Relaxed structures: R-3m KPrO2(10-14) on R-3c Al2O3(11-23)

3 cells of KPrO2(10-14) on 2 of Al2O3(11-23), with [3-2-1-1] along [1-100]; the film is strained by +3.4% and −4.5% in the plane and +0.7% along its normal. The learned potential PET-MAD placed the film on the substrate, for up to three pairs of terminations. DFT then relaxed up to 6 Å on each side of the interface, with the rest of the substrate held and the rest of the film rigid, and the same atoms of each slab alone.

The interface (64 Al, 21 K, 138 O and 21 Pr atoms), relaxed in r2SCAN+rVV10:
244
Lattice="2.2049 7.9246 0 -10.229 0 0 0 0 48" pbc="T T F"
Al -5.813 0.337 7.189
Al -0.699 0.337 7.189
O -7.489 0.616 7.198
O -2.375 0.616 7.198
O -6.798 3.357 7.358
O -1.683 3.357 7.358
O -6.132 5.739 7.383
O -1.018 5.739 7.383
O -4.039 3.881 7.469
O 1.076 3.881 7.469
Al -7.748 4.957 7.543
Al -2.634 4.957 7.543
O -3.515 6.601 7.615
O 1.599 6.601 7.615
O -9.819 1.463 7.696
O -4.705 1.463 7.696
Al -8.183 2.3 7.683
Al -3.068 2.3 7.683
Al -5.519 4.222 8.374
Al -0.405 4.222 8.374
Al -5.453 6.993 8.396
Al -0.339 6.993 8.396
O -7.453 4.918 9.367
O -2.339 4.918 9.367
O -8.221 2.165 9.525
O -3.106 2.165 9.525
O -6.737 7.645 9.505
O -1.623 7.645 9.505
O -6.328 0.231 9.629
O -1.214 0.231 9.629
Al -4.86 1.388 9.556
Al 0.255 1.388 9.556
O -4.831 5.72 9.671
O 0.283 5.72 9.671
Al -8.204 6.515 9.749
Al -3.09 6.515 9.749
O -5.661 3.009 9.843
O -0.547 3.009 9.843
Al -7.439 3.528 10.512
Al -2.324 3.528 10.512
Al -7.76 0.737 10.741
Al -2.645 0.737 10.741
O -9.59 1.24 11.405
O -4.476 1.24 11.405
O -8.905 4.016 11.563
O -3.791 4.016 11.563
Al -4.905 5.634 11.564
Al 0.209 5.634 11.564
O -8.23 6.443 11.563
O -3.115 6.443 11.563
O -7.023 2.07 11.797
O -1.909 2.07 11.797
Al -5.233 2.879 11.796
Al -0.119 2.879 11.796
O -6.348 4.497 11.797
O -1.233 4.497 11.797
O -5.673 7.27 11.966
O -0.558 7.27 11.966
Al -7.463 7.768 12.604
Al -2.348 7.768 12.604
Al -7.79 5.013 12.837
Al -2.676 5.013 12.837
O -4.466 5.512 13.475
O 0.649 5.512 13.475
O -5.995 0.361 13.644
O -0.881 0.361 13.644
Al -7.11 1.978 13.645
Al -1.996 1.978 13.645
O -5.32 2.788 13.644
O -0.206 2.788 13.644
O -8.553 0.841 13.878
O -3.438 0.841 13.878
O -7.023 6.339 13.878
O -1.909 6.339 13.878
Al -5.233 7.148 13.877
Al -0.119 7.148 13.877
O -7.878 3.615 14.047
O -2.763 3.615 14.047
Al -4.553 4.113 14.685
Al 0.561 4.113 14.685
Al -4.881 1.358 14.917
Al 0.234 1.358 14.917
O -6.671 1.856 15.555
O -1.556 1.856 15.555
O -5.995 4.63 15.724
O -0.881 4.63 15.724
Al -7.11 6.247 15.725
Al -1.996 6.247 15.725
O -5.32 7.057 15.724
O -0.206 7.057 15.724
O -9.228 2.683 15.958
O -4.114 2.683 15.958
Al -7.438 3.492 15.958
Al -2.323 3.492 15.958
O -8.553 5.11 15.958
O -3.438 5.11 15.958
O -7.878 7.884 16.128
O -2.763 7.884 16.128
Al -6.758 0.457 16.765
Al -1.643 0.457 16.765
Al -4.881 5.627 16.998
Al 0.234 5.627 16.998
O -6.671 6.125 17.636
O -1.556 6.125 17.636
O -8.2 0.974 17.805
O -3.086 0.974 17.805
Al -9.315 2.592 17.806
Al -4.201 2.592 17.806
O -7.525 3.401 17.805
O -2.411 3.401 17.805
O -5.639 1.46 18.03
O -0.523 1.456 18.041
O -4.092 6.941 18.014
O 1.026 6.935 18.015
Al -7.428 7.777 18.047
Al -2.301 7.777 18.051
O -4.964 4.223 18.213
O 0.156 4.222 18.214
Al -6.766 4.727 18.855
Al -1.628 4.703 18.86
Al -7.098 1.972 19.057
Al -1.968 1.977 19.115
O -8.88 2.452 19.789
O -3.769 2.452 19.782
Al -4.155 6.828 19.814
Al 0.96 6.815 19.819
O -8.201 5.231 19.936
O -3.082 5.249 19.905
O -7.521 7.676 19.915
O -2.393 7.694 19.924
O -7.123 0.543 20.146
O -6.315 3.274 20.12
Al -4.531 4.085 20.114
O -5.617 5.717 20.1
O -0.493 5.718 20.111
O -1.995 0.515 20.191
O -1.191 3.28 20.164
Al 0.53 4.061 20.179
Al -9.077 1.129 21.096
Al -3.92 1.156 21.149
Al -1.88 6.294 21.145
Al -6.99 6.285 21.177
O -3.734 6.796 21.837
Al -6.814 0.474 21.87
Al -1.676 0.462 21.941
O 1.432 6.783 21.906
Al -6.362 3.187 21.956
O -4.723 4.033 21.984
O 0.426 4.052 22.053
O -6.195 7.568 22.142
O -5.391 1.518 22.166
O -0.216 1.498 22.215
O -2.636 1.983 22.232
O -1.077 7.501 22.208
O -7.762 2.039 22.256
Al -1.231 3.161 22.325
O -7.157 4.814 22.421
O -2.096 4.877 22.379
Al -3.801 5.276 22.737
Al 1.404 5.273 22.803
O -1.058 3.188 24.261
Pr -8.923 2.546 24.386
K -3.825 2.596 24.381
O -3.835 5.641 24.443
O 1.091 5.437 24.53
Pr -1.337 5.636 24.601
Pr -6.29 0.265 24.849
K -1.069 0.274 24.828
K -6.442 5.62 24.815
O -6.512 2.621 24.947
O -8.625 0.434 25.049
O -1.715 7.91 25.11
O -8.877 3.046 26.986
O -1.252 5.539 26.99
O -6.186 0.293 27.135
K -1.343 2.769 27.148
Pr -6.482 2.785 27.292
K -3.971 5.306 27.276
Pr 1.125 5.364 27.33
Pr -3.765 0.117 27.382
K -8.873 0.188 27.517
O -4.045 2.534 27.577
O -6.713 5.188 27.572
O 0.849 7.806 27.564
O -3.7 0.2 29.766
O -6.375 2.841 29.766
O 1.179 5.483 29.766
K -9.074 2.63 29.98
Pr -3.964 2.633 29.981
Pr -6.639 5.275 29.981
K -1.52 5.271 29.98
K -4.195 7.913 29.98
Pr 0.915 7.916 29.981
O -1.549 2.427 30.194
O -4.224 5.068 30.194
O -6.899 7.71 30.194
O -1.209 0.128 32.397
O -3.884 2.77 32.397
O -6.559 5.411 32.397
K -6.583 2.558 32.612
Pr -1.473 2.562 32.612
Pr -4.148 5.203 32.612
K 0.971 5.2 32.612
Pr -6.822 7.845 32.612
K -1.703 7.841 32.612
O -9.287 2.355 32.825
O -1.733 4.997 32.825
O -4.408 7.638 32.825
O -8.947 0.057 35.028
O -1.393 2.698 35.028
O -4.067 5.34 35.028
Pr -9.211 2.49 35.243
K -4.092 2.487 35.243
K -6.766 5.128 35.243
Pr -1.657 5.132 35.243
Pr -4.331 7.773 35.243
K 0.788 7.77 35.243
O -6.796 2.284 35.456
O 0.758 4.925 35.456
O -1.916 7.567 35.456
O -9.099 2.619 37.673
O -1.545 5.261 37.673
O -4.219 7.902 37.673
Pr -6.711 2.391 37.946
K -1.569 2.418 37.889
Pr 0.843 5.032 37.946
K -4.243 5.06 37.889
K -6.918 7.701 37.889
Pr -1.831 7.674 37.946
O -4.277 2.216 38.183
O -6.952 4.858 38.183
O 0.603 7.499 38.183
O -6.578 2.553 40.311
O 0.976 5.194 40.311
O -1.698 7.836 40.311
Pr -4.1 2.401 40.51
Pr -6.774 5.042 40.51
Pr 0.78 7.684 40.51
O -1.784 2.105 40.593
O -4.459 4.747 40.593
O -7.134 7.388 40.593
K -9.309 2.379 40.722
K -1.755 5.02 40.722
K -4.43 7.662 40.722

The strained slab of R-3m KPrO2(10-14) alone (21 K, 42 O and 21 Pr atoms), relaxed in r2SCAN+rVV10:
84
Lattice="2.2049 7.9246 0 -10.229 0 0 0 0 30.24" pbc="T T F"
K -1.098 0.18 7.066
K -3.772 2.82 7.062
K -6.447 5.463 7.064
O -8.62 0.451 7.197
O -1.066 3.093 7.197
O -3.741 5.734 7.196
Pr -6.287 0.151 7.328
Pr -8.962 2.793 7.328
Pr -1.407 5.434 7.328
O -3.818 0.004 7.454
O -6.493 2.646 7.454
O 1.061 5.287 7.455
O -6.14 0.317 9.609
O -8.814 2.958 9.609
O -1.26 5.6 9.609
Pr -3.69 0.154 9.82
Pr -6.364 2.796 9.819
Pr 1.19 5.437 9.82
K -8.844 0.116 9.878
K -1.289 2.758 9.879
K -3.965 5.4 9.878
O -3.984 2.556 10.068
O -6.659 5.197 10.068
O 0.896 7.839 10.068
O -3.634 0.234 12.275
O -6.309 2.875 12.275
O 1.245 5.516 12.275
K -6.333 0.022 12.49
Pr -1.223 0.025 12.49
K -9.008 2.663 12.49
Pr -3.898 2.667 12.49
Pr -6.573 5.308 12.49
K -1.454 5.305 12.49
O -1.483 2.461 12.703
O -4.158 5.102 12.703
O -6.833 7.744 12.703
O -1.143 0.162 14.906
O -3.818 2.803 14.906
O -6.492 5.445 14.906
K -6.517 2.592 15.121
Pr -1.407 2.595 15.122
Pr -4.082 5.237 15.122
K 1.037 5.234 15.121
Pr -6.756 7.879 15.122
K -1.637 7.875 15.121
O -9.221 2.389 15.334
O -1.667 5.031 15.334
O -4.342 7.672 15.334
O -8.881 0.09 17.537
O -1.327 2.732 17.537
O -4.001 5.373 17.537
Pr -9.145 2.524 17.753
K -4.026 2.52 17.752
K -6.7 5.162 17.752
Pr -1.591 5.165 17.753
Pr -4.265 7.807 17.753
K 0.854 7.804 17.752
O -6.73 2.318 17.965
O 0.824 4.959 17.965
O -1.85 7.601 17.965
O -6.358 0.012 20.182
O -9.033 2.653 20.182
O -1.479 5.295 20.182
K -1.503 2.452 20.398
K -4.178 5.094 20.398
K -6.852 7.735 20.398
Pr -6.645 2.424 20.455
Pr 0.909 5.066 20.455
Pr -1.766 7.708 20.455
O -4.211 2.25 20.692
O -6.886 4.892 20.692
O 0.669 7.533 20.692
O -6.512 2.586 22.821
O 1.042 5.228 22.821
O -1.632 7.87 22.821
Pr -4.034 2.435 23.02
Pr -6.708 5.076 23.02
Pr 0.846 7.718 23.02
O -1.718 2.139 23.102
O -4.393 4.781 23.102
O -7.068 7.422 23.102
K -9.243 2.413 23.231
K -1.689 5.054 23.231
K -4.364 7.696 23.231
